Relaxed structures from a DFT study of an adlayer of NH on Al-terminated Al3Ti(110)

They can include metastable forms and reference structures, such as a clean host or a free molecule. Learned potentials proposed many of the starting structures, and made any amorphous part.

A slab (Al66HNTi18), relaxed in rev-vdW-DF2 with the first 48 atoms held:
86
Lattice="10.842 0 0 -2.7105 12.9145 0 0 0 25" pbc="T T F"
Al 1.355 2.152 6
Al 4.066 2.152 6
Al 6.776 2.152 6
Al 9.487 2.152 6
Al -1.355 6.457 6
Al 1.355 6.457 6
Al 4.066 6.457 6
Al 6.776 6.457 6
Al -1.355 10.762 6
Al 1.355 10.762 6
Al 4.066 10.762 6
Al 6.776 10.762 6
Al 0 0 7.355
Ti 2.711 0 7.355
Al 5.421 0 7.355
Ti 8.132 0 7.355
Ti 0 4.305 7.355
Al 2.71 4.305 7.355
Ti 5.421 4.305 7.355
Al 8.132 4.305 7.355
Al 0 8.61 7.355
Ti 2.711 8.61 7.355
Al 5.421 8.61 7.355
Ti 8.131 8.61 7.355
Al 1.355 2.152 8.71
Al 4.066 2.152 8.71
Al 6.776 2.152 8.71
Al 9.487 2.152 8.71
Al -1.355 6.457 8.71
Al 1.355 6.457 8.71
Al 4.066 6.457 8.71
Al 6.776 6.457 8.71
Al -1.355 10.762 8.71
Al 1.355 10.762 8.71
Al 4.066 10.762 8.71
Al 6.776 10.762 8.71
Ti 0 0 10.066
Al 2.711 0 10.066
Ti 5.421 0 10.066
Al 8.132 0 10.066
Al 0 4.305 10.066
Ti 2.71 4.305 10.066
Al 5.421 4.305 10.066
Ti 8.132 4.305 10.066
Ti 0 8.61 10.066
Al 2.711 8.61 10.066
Ti 5.421 8.61 10.066
Al 8.131 8.61 10.066
Al 4.069 2.149 11.411
Al 6.774 2.148 11.41
Al 1.36 2.159 11.41
Al 9.483 2.159 11.41
Al -1.357 6.458 11.405
Al 1.357 6.459 11.405
Al 4.072 6.451 11.437
Al 6.771 6.451 11.437
Al -1.356 10.763 11.406
Al 1.357 10.767 11.406
Al 4.064 10.763 11.407
Al 6.777 10.759 11.406
Ti 2.71 0.005 12.783
Ti 0.001 4.293 12.759
Ti 2.706 8.613 12.779
Ti 8.137 8.614 12.778
Ti 5.422 12.907 12.792
Al 2.687 4.297 12.913
Al 8.156 4.297 12.916
Ti 5.421 4.371 12.9
Al 5.421 8.634 12.887
Al 5.419 0.008 12.963
Al 0.001 8.616 12.963
Al -2.708 12.908 12.966
Al 1.353 2.137 14.066
Al 9.489 2.136 14.066
Al 4.061 2.151 14.066
Al 6.784 2.151 14.065
Al -1.308 6.427 14.059
Al 1.31 6.428 14.059
Al 3.918 6.577 14.126
Al 6.926 6.578 14.127
Al -1.351 10.763 14.061
Al 1.353 10.767 14.06
Al 4.057 10.768 14.066
Al 6.784 10.763 14.065
N 5.422 5.671 14.742
H 5.422 5.122 15.604

A slab (Al66HNTi18), relaxed in rev-vdW-DF2 with the first 48 atoms held:
86
Lattice="10.842 0 0 -2.7105 12.9145 0 0 0 25" pbc="T T F"
Al 1.355 2.152 6
Al 4.066 2.152 6
Al 6.776 2.152 6
Al 9.487 2.152 6
Al -1.355 6.457 6
Al 1.355 6.457 6
Al 4.066 6.457 6
Al 6.776 6.457 6
Al -1.355 10.762 6
Al 1.355 10.762 6
Al 4.066 10.762 6
Al 6.776 10.762 6
Al 0 0 7.355
Ti 2.711 0 7.355
Al 5.421 0 7.355
Ti 8.132 0 7.355
Ti 0 4.305 7.355
Al 2.71 4.305 7.355
Ti 5.421 4.305 7.355
Al 8.132 4.305 7.355
Al 0 8.61 7.355
Ti 2.711 8.61 7.355
Al 5.421 8.61 7.355
Ti 8.131 8.61 7.355
Al 1.355 2.152 8.71
Al 4.066 2.152 8.71
Al 6.776 2.152 8.71
Al 9.487 2.152 8.71
Al -1.355 6.457 8.71
Al 1.355 6.457 8.71
Al 4.066 6.457 8.71
Al 6.776 6.457 8.71
Al -1.355 10.762 8.71
Al 1.355 10.762 8.71
Al 4.066 10.762 8.71
Al 6.776 10.762 8.71
Ti 0 0 10.066
Al 2.711 0 10.066
Ti 5.421 0 10.066
Al 8.132 0 10.066
Al 0 4.305 10.066
Ti 2.71 4.305 10.066
Al 5.421 4.305 10.066
Ti 8.132 4.305 10.066
Ti 0 8.61 10.066
Al 2.711 8.61 10.066
Ti 5.421 8.61 10.066
Al 8.131 8.61 10.066
Al 1.354 2.15 11.396
Al 6.776 2.145 11.401
Al 9.487 2.147 11.403
Al 4.068 2.152 11.395
Al -1.352 6.462 11.401
Al 6.775 6.461 11.402
Al -1.358 10.775 11.405
Al 1.355 10.772 11.399
Al 4.066 10.774 11.404
Al 6.784 10.775 11.41
Al 1.363 6.447 11.454
Al 4.058 6.445 11.453
Ti -0.031 4.286 12.738
Ti 5.46 4.283 12.739
Ti 2.714 8.684 12.719
Ti 2.712 0.019 12.771
Ti 8.138 0.007 12.779
Ti 8.135 8.62 12.778
Al 5.423 0.019 12.95
Al -0.003 8.685 12.945
Al 5.432 8.687 12.947
Al 0.006 0.009 12.957
Al 8.136 4.291 12.955
Al 2.714 4.407 13.23
Al 1.36 2.174 14.037
Al 4.066 2.177 14.04
Al 6.815 6.451 14.048
Al 9.46 6.453 14.047
Al 6.787 2.154 14.054
Al 9.493 2.15 14.053
Al 1.227 6.572 14.115
Al 4.208 6.568 14.11
Al -1.358 10.794 14.067
Al 1.36 10.799 14.058
Al 4.072 10.791 14.065
Al 6.789 10.789 14.072
N 2.718 5.758 14.878
H 2.719 5.187 15.729

A slab (Al66H3N3Ti18), relaxed in rev-vdW-DF2 with the first 48 atoms held:
90
Lattice="10.842 0 0 -2.7105 12.9145 0 0 0 25" pbc="T T F"
Al 1.355 2.152 6
Al 4.066 2.152 6
Al 6.776 2.152 6
Al 9.487 2.152 6
Al -1.355 6.457 6
Al 1.355 6.457 6
Al 4.066 6.457 6
Al 6.776 6.457 6
Al -1.355 10.762 6
Al 1.355 10.762 6
Al 4.066 10.762 6
Al 6.776 10.762 6
Al 0 0 7.355
Ti 2.711 0 7.355
Al 5.421 0 7.355
Ti 8.132 0 7.355
Ti 0 4.305 7.355
Al 2.71 4.305 7.355
Ti 5.421 4.305 7.355
Al 8.132 4.305 7.355
Al 0 8.61 7.355
Ti 2.711 8.61 7.355
Al 5.421 8.61 7.355
Ti 8.131 8.61 7.355
Al 1.355 2.152 8.71
Al 4.066 2.152 8.71
Al 6.776 2.152 8.71
Al 9.487 2.152 8.71
Al -1.355 6.457 8.71
Al 1.355 6.457 8.71
Al 4.066 6.457 8.71
Al 6.776 6.457 8.71
Al -1.355 10.762 8.71
Al 1.355 10.762 8.71
Al 4.066 10.762 8.71
Al 6.776 10.762 8.71
Ti 0 0 10.066
Al 2.711 0 10.066
Ti 5.421 0 10.066
Al 8.132 0 10.066
Al 0 4.305 10.066
Ti 2.71 4.305 10.066
Al 5.421 4.305 10.066
Ti 8.132 4.305 10.066
Ti 0 8.61 10.066
Al 2.711 8.61 10.066
Ti 5.421 8.61 10.066
Al 8.131 8.61 10.066
Al 6.781 2.146 11.437
Al 9.487 2.143 11.438
Al 1.354 2.155 11.41
Al 4.062 2.159 11.411
Al 1.353 6.45 11.433
Al -1.348 6.451 11.434
Al 4.065 6.459 11.403
Al 6.779 6.458 11.402
Al -1.356 10.774 11.435
Al 1.356 10.772 11.433
Al 4.067 10.761 11.406
Al 6.779 10.761 11.406
Ti 5.425 4.294 12.759
Al 0.004 8.598 12.833
Ti 2.721 8.617 12.774
Ti 8.126 8.605 12.781
Al 0 0.013 12.865
Al 5.421 0.001 12.864
Ti 8.133 0.083 12.892
Al 2.738 4.303 12.919
Al 8.118 4.328 12.876
Ti 0.005 4.374 12.889
Ti 0.002 12.834 12.891
Al 5.422 8.614 12.957
Al 1.396 2.14 14.069
Al 4.024 2.121 14.069
Al 6.622 2.284 14.131
Al 9.624 2.274 14.119
Al 4.117 6.431 14.059
Al 6.724 6.441 14.062
Al 1.523 6.566 14.119
Al 9.34 6.569 14.126
Al -1.509 10.619 14.128
Al 1.509 10.623 14.126
Al 4.111 10.781 14.059
Al 6.737 10.783 14.06
N 8.119 1.341 14.722
N -0.002 11.545 14.72
N 0.011 5.716 14.77
H 8.117 0.791 15.584
H 0.016 5.161 15.627
H -0.002 12.095 15.582

A slab (Al66H3N3Ti18), relaxed in rev-vdW-DF2 with the first 48 atoms held:
90
Lattice="10.842 0 0 -2.7105 12.9145 0 0 0 25" pbc="T T F"
Al 1.355 2.152 6
Al 4.066 2.152 6
Al 6.776 2.152 6
Al 9.487 2.152 6
Al -1.355 6.457 6
Al 1.355 6.457 6
Al 4.066 6.457 6
Al 6.776 6.457 6
Al -1.355 10.762 6
Al 1.355 10.762 6
Al 4.066 10.762 6
Al 6.776 10.762 6
Al 0 0 7.355
Ti 2.711 0 7.355
Al 5.421 0 7.355
Ti 8.132 0 7.355
Ti 0 4.305 7.355
Al 2.71 4.305 7.355
Ti 5.421 4.305 7.355
Al 8.132 4.305 7.355
Al 0 8.61 7.355
Ti 2.711 8.61 7.355
Al 5.421 8.61 7.355
Ti 8.131 8.61 7.355
Al 1.355 2.152 8.71
Al 4.066 2.152 8.71
Al 6.776 2.152 8.71
Al 9.487 2.152 8.71
Al -1.355 6.457 8.71
Al 1.355 6.457 8.71
Al 4.066 6.457 8.71
Al 6.776 6.457 8.71
Al -1.355 10.762 8.71
Al 1.355 10.762 8.71
Al 4.066 10.762 8.71
Al 6.776 10.762 8.71
Ti 0 0 10.066
Al 2.711 0 10.066
Ti 5.421 0 10.066
Al 8.132 0 10.066
Al 0 4.305 10.066
Ti 2.71 4.305 10.066
Al 5.421 4.305 10.066
Ti 8.132 4.305 10.066
Ti 0 8.61 10.066
Al 2.711 8.61 10.066
Ti 5.421 8.61 10.066
Al 8.131 8.61 10.066
Al 6.779 2.14 11.439
Al 9.483 2.146 11.44
Al 1.361 2.162 11.41
Al 4.07 2.156 11.411
Al 1.36 6.461 11.403
Al 4.072 6.45 11.433
Al 6.769 6.452 11.432
Al 9.483 6.458 11.402
Al -1.353 10.776 11.432
Al 1.356 10.777 11.432
Al 4.064 10.759 11.408
Al 6.777 10.756 11.406
Ti 0.002 4.302 12.767
Ti 2.711 8.616 12.773
Ti 8.136 8.607 12.78
Al 0.007 0.003 12.866
Al 5.425 0.012 12.858
Ti 8.134 0.07 12.898
Al 2.691 4.303 12.915
Al 8.149 4.325 12.874
Ti 5.421 4.368 12.891
Al 0.004 8.585 12.89
Al 5.423 8.627 12.882
Ti 0.005 12.84 12.892
Al 1.402 2.122 14.07
Al 4.031 2.14 14.068
Al 6.65 2.27 14.12
Al 9.645 2.28 14.132
Al -1.307 6.43 14.068
Al 1.32 6.424 14.064
Al 3.915 6.568 14.119
Al 6.919 6.576 14.125
Al -1.496 10.625 14.127
Al 1.504 10.623 14.126
Al 4.105 10.782 14.067
Al 6.746 10.783 14.066
N 8.152 1.339 14.732
N 0.006 11.568 14.716
N 5.418 5.691 14.761
H 8.153 0.794 15.596
H 5.416 5.142 15.622
H 0.006 12.118 15.578

A slab (Al66H3N3Ti18), relaxed in rev-vdW-DF2 with the first 48 atoms held:
90
Lattice="10.842 0 0 -2.7105 12.9145 0 0 0 25" pbc="T T F"
Al 1.355 2.152 6
Al 4.066 2.152 6
Al 6.776 2.152 6
Al 9.487 2.152 6
Al -1.355 6.457 6
Al 1.355 6.457 6
Al 4.066 6.457 6
Al 6.776 6.457 6
Al -1.355 10.762 6
Al 1.355 10.762 6
Al 4.066 10.762 6
Al 6.776 10.762 6
Al 0 0 7.355
Ti 2.711 0 7.355
Al 5.421 0 7.355
Ti 8.132 0 7.355
Ti 0 4.305 7.355
Al 2.71 4.305 7.355
Ti 5.421 4.305 7.355
Al 8.132 4.305 7.355
Al 0 8.61 7.355
Ti 2.711 8.61 7.355
Al 5.421 8.61 7.355
Ti 8.131 8.61 7.355
Al 1.355 2.152 8.71
Al 4.066 2.152 8.71
Al 6.776 2.152 8.71
Al 9.487 2.152 8.71
Al -1.355 6.457 8.71
Al 1.355 6.457 8.71
Al 4.066 6.457 8.71
Al 6.776 6.457 8.71
Al -1.355 10.762 8.71
Al 1.355 10.762 8.71
Al 4.066 10.762 8.71
Al 6.776 10.762 8.71
Ti 0 0 10.066
Al 2.711 0 10.066
Ti 5.421 0 10.066
Al 8.132 0 10.066
Al 0 4.305 10.066
Ti 2.71 4.305 10.066
Al 5.421 4.305 10.066
Ti 8.132 4.305 10.066
Ti 0 8.61 10.066
Al 2.711 8.61 10.066
Ti 5.421 8.61 10.066
Al 8.131 8.61 10.066
Al 4.06 2.145 11.44
Al 1.366 2.151 11.437
Al 6.775 2.156 11.408
Al 9.484 2.158 11.406
Al -1.357 6.461 11.408
Al 1.353 6.463 11.406
Al 4.076 6.456 11.437
Al 6.771 6.45 11.44
Al -1.361 10.755 11.44
Al 1.354 10.766 11.408
Al 4.063 10.767 11.406
Al 6.787 10.761 11.437
Ti -0.002 4.293 12.763
Ti 2.708 8.598 12.763
Ti 5.419 12.903 12.763
Al 5.442 0.012 12.918
Al 10.824 0.009 12.868
Ti 2.714 0.074 12.89
Al 2.692 4.313 12.868
Al 8.153 4.317 12.918
Ti 5.425 4.379 12.89
Al 0.021 8.622 12.918
Al 5.403 8.618 12.868
Ti 8.135 8.684 12.89
Al 6.819 2.131 14.064
Al 9.429 2.119 14.069
Al 4.208 2.241 14.114
Al 1.199 2.262 14.129
Al -1.312 6.436 14.064
Al 1.298 6.424 14.069
Al 6.918 6.547 14.113
Al 3.909 6.567 14.128
Al 1.398 10.74 14.064
Al 4.008 10.729 14.069
Al -1.213 10.852 14.113
Al 6.62 10.872 14.128
N 2.697 1.373 14.764
N 5.407 5.677 14.763
N 8.118 9.982 14.763
H 2.695 0.819 15.622
H 5.406 5.123 15.621
H 8.116 9.428 15.621

A slab (Al66H3N3Ti18), relaxed in rev-vdW-DF2 with the first 48 atoms held:
90
Lattice="10.842 0 0 -2.7105 12.9145 0 0 0 25" pbc="T T F"
Al 1.355 2.152 6
Al 4.066 2.152 6
Al 6.776 2.152 6
Al 9.487 2.152 6
Al -1.355 6.457 6
Al 1.355 6.457 6
Al 4.066 6.457 6
Al 6.776 6.457 6
Al -1.355 10.762 6
Al 1.355 10.762 6
Al 4.066 10.762 6
Al 6.776 10.762 6
Al 0 0 7.355
Ti 2.711 0 7.355
Al 5.421 0 7.355
Ti 8.132 0 7.355
Ti 0 4.305 7.355
Al 2.71 4.305 7.355
Ti 5.421 4.305 7.355
Al 8.132 4.305 7.355
Al 0 8.61 7.355
Ti 2.711 8.61 7.355
Al 5.421 8.61 7.355
Ti 8.131 8.61 7.355
Al 1.355 2.152 8.71
Al 4.066 2.152 8.71
Al 6.776 2.152 8.71
Al 9.487 2.152 8.71
Al -1.355 6.457 8.71
Al 1.355 6.457 8.71
Al 4.066 6.457 8.71
Al 6.776 6.457 8.71
Al -1.355 10.762 8.71
Al 1.355 10.762 8.71
Al 4.066 10.762 8.71
Al 6.776 10.762 8.71
Ti 0 0 10.066
Al 2.711 0 10.066
Ti 5.421 0 10.066
Al 8.132 0 10.066
Al 0 4.305 10.066
Ti 2.71 4.305 10.066
Al 5.421 4.305 10.066
Ti 8.132 4.305 10.066
Ti 0 8.61 10.066
Al 2.711 8.61 10.066
Ti 5.421 8.61 10.066
Al 8.131 8.61 10.066
Al 1.357 2.16 11.418
Al 4.062 2.159 11.418
Al 6.773 2.154 11.417
Al 9.488 2.155 11.418
Al 1.351 6.45 11.425
Al 4.069 6.446 11.424
Al 6.771 6.449 11.424
Al -1.351 6.453 11.425
Al -1.353 10.771 11.433
Al 1.35 10.77 11.433
Al 4.06 10.761 11.404
Al 6.78 10.762 11.404
Ti 8.129 0.01 12.768
Al -0.002 8.615 12.83
Ti 2.713 8.609 12.781
Ti 8.125 8.609 12.781
Al 5.44 0.004 12.921
Al 10.818 0.004 12.921
Al 2.708 4.278 12.872
Ti 5.421 4.348 12.881
Al 8.13 4.29 12.876
Ti -0.002 4.352 12.882
Al 5.42 8.63 12.885
Ti -0.002 12.853 12.899
Al 1.351 2.127 14.078
Al 4.066 2.127 14.077
Al 6.781 2.136 14.077
Al 9.478 2.138 14.076
Al 1.449 6.543 14.093
Al 3.977 6.546 14.095
Al 6.86 6.544 14.095
Al 9.389 6.539 14.093
Al -1.516 10.659 14.121
Al 1.511 10.661 14.12
Al 4.107 10.796 14.065
Al 6.73 10.797 14.065
N 0 5.625 14.77
N 5.417 5.6 14.759
N -0.003 11.52 14.759
H 0.002 5.082 15.634
H 5.416 5.06 15.625
H -0.004 12.075 15.617

A slab (Al66H6N6Ti18), relaxed in rev-vdW-DF2 with the first 48 atoms held:
96
Lattice="10.842 0 0 -2.7105 12.9145 0 0 0 25" pbc="T T F"
Al 1.355 2.152 6
Al 4.066 2.152 6
Al 6.776 2.152 6
Al 9.487 2.152 6
Al -1.355 6.457 6
Al 1.355 6.457 6
Al 4.066 6.457 6
Al 6.776 6.457 6
Al -1.355 10.762 6
Al 1.355 10.762 6
Al 4.066 10.762 6
Al 6.776 10.762 6
Al 0 0 7.355
Ti 2.711 0 7.355
Al 5.421 0 7.355
Ti 8.132 0 7.355
Ti 0 4.305 7.355
Al 2.71 4.305 7.355
Ti 5.421 4.305 7.355
Al 8.132 4.305 7.355
Al 0 8.61 7.355
Ti 2.711 8.61 7.355
Al 5.421 8.61 7.355
Ti 8.131 8.61 7.355
Al 1.355 2.152 8.71
Al 4.066 2.152 8.71
Al 6.776 2.152 8.71
Al 9.487 2.152 8.71
Al -1.355 6.457 8.71
Al 1.355 6.457 8.71
Al 4.066 6.457 8.71
Al 6.776 6.457 8.71
Al -1.355 10.762 8.71
Al 1.355 10.762 8.71
Al 4.066 10.762 8.71
Al 6.776 10.762 8.71
Ti 0 0 10.066
Al 2.711 0 10.066
Ti 5.421 0 10.066
Al 8.132 0 10.066
Al 0 4.305 10.066
Ti 2.71 4.305 10.066
Al 5.421 4.305 10.066
Ti 8.132 4.305 10.066
Ti 0 8.61 10.066
Al 2.711 8.61 10.066
Ti 5.421 8.61 10.066
Al 8.131 8.61 10.066
Al 1.364 2.156 11.431
Al 4.056 2.156 11.431
Al 6.785 2.156 11.431
Al 9.477 2.156 11.431
Al -1.346 6.461 11.431
Al 1.346 6.461 11.431
Al 4.075 6.461 11.431
Al 6.767 6.461 11.431
Al -1.365 10.766 11.431
Al 1.364 10.766 11.431
Al 4.056 10.766 11.431
Al 6.785 10.765 11.431
Al 0 0.01 12.843
Al 5.421 0.01 12.843
Al 2.71 4.315 12.843
Al 8.131 4.315 12.843
Al 0 8.62 12.843
Al 5.421 8.62 12.843
Ti 2.71 0.053 12.874
Ti 8.131 0.053 12.874
Ti 0 4.358 12.874
Ti 5.42 4.358 12.874
Ti 2.711 8.663 12.874
Ti 8.131 8.663 12.874
Al 1.271 2.212 14.093
Al 4.149 2.213 14.093
Al 6.692 2.212 14.093
Al 9.57 2.213 14.093
Al 1.439 6.517 14.093
Al 3.982 6.517 14.092
Al 6.86 6.519 14.093
Al 9.403 6.517 14.092
Al -1.272 10.822 14.093
Al 1.271 10.822 14.092
Al 4.149 10.822 14.093
Al 6.692 10.822 14.093
N 2.71 1.307 14.805
N 8.131 1.306 14.805
N 0 5.612 14.805
N 5.421 5.612 14.804
N 2.71 9.916 14.805
N 8.131 9.917 14.805
H 2.717 0.77 15.671
H 8.138 0.769 15.671
H 0.006 5.074 15.671
H 5.429 5.074 15.669
H 2.717 9.379 15.671
H 8.138 9.38 15.671

A slab (Al66H6N6Ti18), relaxed in rev-vdW-DF2 with the first 48 atoms held:
96
Lattice="10.842 0 0 -2.7105 12.9145 0 0 0 25" pbc="T T F"
Al 1.355 2.152 6
Al 4.066 2.152 6
Al 6.776 2.152 6
Al 9.487 2.152 6
Al -1.355 6.457 6
Al 1.355 6.457 6
Al 4.066 6.457 6
Al 6.776 6.457 6
Al -1.355 10.762 6
Al 1.355 10.762 6
Al 4.066 10.762 6
Al 6.776 10.762 6
Al 0 0 7.355
Ti 2.711 0 7.355
Al 5.421 0 7.355
Ti 8.132 0 7.355
Ti 0 4.305 7.355
Al 2.71 4.305 7.355
Ti 5.421 4.305 7.355
Al 8.132 4.305 7.355
Al 0 8.61 7.355
Ti 2.711 8.61 7.355
Al 5.421 8.61 7.355
Ti 8.131 8.61 7.355
Al 1.355 2.152 8.71
Al 4.066 2.152 8.71
Al 6.776 2.152 8.71
Al 9.487 2.152 8.71
Al -1.355 6.457 8.71
Al 1.355 6.457 8.71
Al 4.066 6.457 8.71
Al 6.776 6.457 8.71
Al -1.355 10.762 8.71
Al 1.355 10.762 8.71
Al 4.066 10.762 8.71
Al 6.776 10.762 8.71
Ti 0 0 10.066
Al 2.711 0 10.066
Ti 5.421 0 10.066
Al 8.132 0 10.066
Al 0 4.305 10.066
Ti 2.71 4.305 10.066
Al 5.421 4.305 10.066
Ti 8.132 4.305 10.066
Ti 0 8.61 10.066
Al 2.711 8.61 10.066
Ti 5.421 8.61 10.066
Al 8.131 8.61 10.066
Al 4.056 2.142 11.434
Al 6.776 2.152 11.4
Al 9.496 2.163 11.433
Al 6.767 6.446 11.434
Al -1.355 6.457 11.4
Al 1.364 6.468 11.433
Al -1.365 10.751 11.433
Al 1.355 10.762 11.4
Al 4.075 10.773 11.434
Al 1.355 2.152 11.453
Al 4.066 6.457 11.454
Al 6.776 10.762 11.454
Al 0 0 12.82
Al 5.421 0 12.835
Al 2.711 4.305 12.82
Al 8.131 4.305 12.835
Al 0 8.61 12.836
Al 5.421 8.609 12.82
Ti 2.72 0.053 12.867
Ti -0.01 4.252 12.867
Ti 5.43 4.358 12.867
Ti 2.701 8.556 12.867
Ti 8.141 8.663 12.867
Ti 5.411 12.861 12.867
Al 6.776 2.152 14.047
Al -1.355 6.457 14.046
Al 1.355 10.762 14.046
Al 9.323 2.049 14.108
Al 1.355 2.153 14.11
Al 4.229 2.256 14.108
Al 1.192 6.354 14.108
Al 4.066 6.458 14.111
Al 6.94 6.561 14.108
Al 3.902 10.659 14.108
Al 6.776 10.761 14.11
Al -1.192 10.865 14.108
N 2.815 1.3 14.812
N -0.105 3.005 14.812
N 5.525 5.605 14.812
N 2.606 7.309 14.813
N 8.236 9.909 14.812
N 5.317 11.615 14.812
H 2.828 0.759 15.677
H -0.119 3.546 15.677
H 5.539 5.065 15.678
H 2.591 7.85 15.678
H 8.25 9.368 15.678
H 5.303 12.155 15.677

A slab (Al66H6N6Ti18), relaxed in rev-vdW-DF2 with the first 48 atoms held:
96
Lattice="10.842 0 0 -2.7105 12.9145 0 0 0 25" pbc="T T F"
Al 1.355 2.152 6
Al 4.066 2.152 6
Al 6.776 2.152 6
Al 9.487 2.152 6
Al -1.355 6.457 6
Al 1.355 6.457 6
Al 4.066 6.457 6
Al 6.776 6.457 6
Al -1.355 10.762 6
Al 1.355 10.762 6
Al 4.066 10.762 6
Al 6.776 10.762 6
Al 0 0 7.355
Ti 2.711 0 7.355
Al 5.421 0 7.355
Ti 8.132 0 7.355
Ti 0 4.305 7.355
Al 2.71 4.305 7.355
Ti 5.421 4.305 7.355
Al 8.132 4.305 7.355
Al 0 8.61 7.355
Ti 2.711 8.61 7.355
Al 5.421 8.61 7.355
Ti 8.131 8.61 7.355
Al 1.355 2.152 8.71
Al 4.066 2.152 8.71
Al 6.776 2.152 8.71
Al 9.487 2.152 8.71
Al -1.355 6.457 8.71
Al 1.355 6.457 8.71
Al 4.066 6.457 8.71
Al 6.776 6.457 8.71
Al -1.355 10.762 8.71
Al 1.355 10.762 8.71
Al 4.066 10.762 8.71
Al 6.776 10.762 8.71
Ti 0 0 10.066
Al 2.711 0 10.066
Ti 5.421 0 10.066
Al 8.132 0 10.066
Al 0 4.305 10.066
Ti 2.71 4.305 10.066
Al 5.421 4.305 10.066
Ti 8.132 4.305 10.066
Ti 0 8.61 10.066
Al 2.711 8.61 10.066
Ti 5.421 8.61 10.066
Al 8.131 8.61 10.066
Al 1.347 2.148 11.397
Al 9.477 2.143 11.428
Al 4.066 2.167 11.433
Al 1.344 6.45 11.434
Al 4.077 6.46 11.401
Al 6.793 6.472 11.445
Al 6.786 10.746 11.441
Al 1.344 10.767 11.432
Al 4.073 10.762 11.402
Al 6.774 2.152 11.453
Al 9.484 6.456 11.465
Al -1.358 10.763 11.464
Ti 2.7 8.617 12.736
Al 5.438 0.016 12.837
Al 2.715 4.303 12.839
Al 8.132 4.296 12.801
Al -0.001 8.609 12.825
Al -2.695 12.907 12.809
Ti 8.142 0.059 12.865
Ti 0.013 4.339 12.858
Ti 5.407 4.255 12.863
Al 5.366 8.611 12.868
Ti 0.018 12.868 12.865
Ti 8.101 8.598 13.058
Al 1.376 2.163 14.045
Al 4.054 6.452 14.048
Al 3.926 2.031 14.113
Al 6.78 2.171 14.106
Al 9.656 2.255 14.107
Al -1.338 6.413 14.104
Al 6.595 6.36 14.09
Al 1.53 6.623 14.132
Al 1.533 10.609 14.129
Al -1.337 10.765 14.101
Al 4.068 10.763 14.052
Al 6.611 10.864 14.092
N 8.233 1.309 14.807
N 5.32 3.029 14.805
N 0.15 5.61 14.806
N 0.133 11.601 14.8
N 8.042 7.165 14.888
N 8.039 10.023 14.888
H 8.243 0.77 15.674
H 5.3 3.573 15.667
H 0.183 5.072 15.672
H 0.154 12.137 15.668
H 8.034 7.587 15.818
H 8.024 9.599 15.816

A slab (Al66H6N6Ti18), relaxed in rev-vdW-DF2 with the first 48 atoms held:
96
Lattice="10.842 0 0 -2.7105 12.9145 0 0 0 25" pbc="T T F"
Al 1.355 2.152 6
Al 4.066 2.152 6
Al 6.776 2.152 6
Al 9.487 2.152 6
Al -1.355 6.457 6
Al 1.355 6.457 6
Al 4.066 6.457 6
Al 6.776 6.457 6
Al -1.355 10.762 6
Al 1.355 10.762 6
Al 4.066 10.762 6
Al 6.776 10.762 6
Al 0 0 7.355
Ti 2.711 0 7.355
Al 5.421 0 7.355
Ti 8.132 0 7.355
Ti 0 4.305 7.355
Al 2.71 4.305 7.355
Ti 5.421 4.305 7.355
Al 8.132 4.305 7.355
Al 0 8.61 7.355
Ti 2.711 8.61 7.355
Al 5.421 8.61 7.355
Ti 8.131 8.61 7.355
Al 1.355 2.152 8.71
Al 4.066 2.152 8.71
Al 6.776 2.152 8.71
Al 9.487 2.152 8.71
Al -1.355 6.457 8.71
Al 1.355 6.457 8.71
Al 4.066 6.457 8.71
Al 6.776 6.457 8.71
Al -1.355 10.762 8.71
Al 1.355 10.762 8.71
Al 4.066 10.762 8.71
Al 6.776 10.762 8.71
Ti 0 0 10.066
Al 2.711 0 10.066
Ti 5.421 0 10.066
Al 8.132 0 10.066
Al 0 4.305 10.066
Ti 2.71 4.305 10.066
Al 5.421 4.305 10.066
Ti 8.132 4.305 10.066
Ti 0 8.61 10.066
Al 2.711 8.61 10.066
Ti 5.421 8.61 10.066
Al 8.131 8.61 10.066
Al 4.056 2.149 11.438
Al 1.367 2.154 11.44
Al 6.777 2.153 11.429
Al 9.481 2.154 11.433
Al -1.348 6.457 11.42
Al 1.351 6.451 11.42
Al 4.069 6.451 11.422
Al 6.765 6.454 11.42
Al -1.347 10.785 11.448
Al 4.05 10.764 11.436
Al 6.779 10.769 11.406
Al 1.357 10.778 11.47
Al 5.421 0.001 12.82
Al 10.82 0.029 12.833
Al 2.711 4.326 12.815
Al -0.003 8.597 12.801
Ti 8.13 8.6 12.756
Ti 8.13 0.064 12.866
Al 8.133 4.32 12.853
Ti -0.002 4.37 12.871
Ti 5.428 4.353 12.87
Ti 2.727 8.634 12.87
Al 5.448 8.608 12.856
Ti 2.693 0.014 13.075
Al 1.253 2.242 14.088
Al 4.155 2.241 14.083
Al 6.697 2.232 14.093
Al 9.565 2.231 14.092
Al 1.448 6.525 14.084
Al 4.001 6.537 14.091
Al 6.865 6.538 14.091
Al 9.393 6.555 14.095
Al -1.539 10.585 14.121
Al 1.359 10.689 14.107
Al 6.773 10.746 14.058
Al 4.221 10.83 14.102
N 8.13 1.272 14.764
N 5.432 5.618 14.796
N -0.007 5.653 14.799
N -0.111 11.496 14.846
N 2.707 1.421 14.867
N 2.821 9.92 14.869
H 8.13 0.736 15.631
H -0.014 5.114 15.664
H 5.438 5.083 15.663
H 2.852 9.377 15.731
H 2.705 1.003 15.799
H -0.116 11.899 15.786
